Relaxed crystal structures

AcRhSi (P4/nmm), relaxed in r2SCAN:
{"group": "P4/nmm", "origin": 2, "cell": {"a": 4.094, "c": 8.939}, "sites": [["Ac", "2c", 0.25, 0.25, 0.2999], ["Rh", "2a", 0.75, 0.25, 0], ["Si", "2c", 0.25, 0.25, 0.859]]}

LaTcSi (P4/nmm), relaxed in PBEsol:
{"group": "P4/nmm", "origin": 2, "cell": {"a": 4.369, "c": 6.67}, "sites": [["La", "2c", 0.25, 0.25, 0.3128], ["Tc", "2a", 0.75, 0.25, 0], ["Si", "2c", 0.25, 0.25, 0.8316]]}

YTcSi (P4/nmm), relaxed in PBEsol:
{"group": "P4/nmm", "origin": 2, "cell": {"a": 4.293, "c": 6.302}, "sites": [["Y", "2c", 0.25, 0.25, 0.3155], ["Tc", "2a", 0.75, 0.25, 0], ["Si", "2c", 0.25, 0.25, 0.8139]]}

ThTcSi (P4/nmm), relaxed in PBEsol:
{"group": "P4/nmm", "origin": 2, "cell": {"a": 4.259, "c": 6.703}, "sites": [["Th", "2c", 0.25, 0.25, 0.314], ["Tc", "2a", 0.75, 0.25, 0], ["Si", "2c", 0.25, 0.25, 0.8122]]}

LaReSi (P4/nmm), relaxed in PBEsol:
{"group": "P4/nmm", "origin": 2, "cell": {"a": 4.079, "c": 7.494}, "sites": [["La", "2c", 0.25, 0.25, 0.3358], ["Re", "2a", 0.75, 0.25, 0], ["Si", "2c", 0.25, 0.25, 0.811]]}
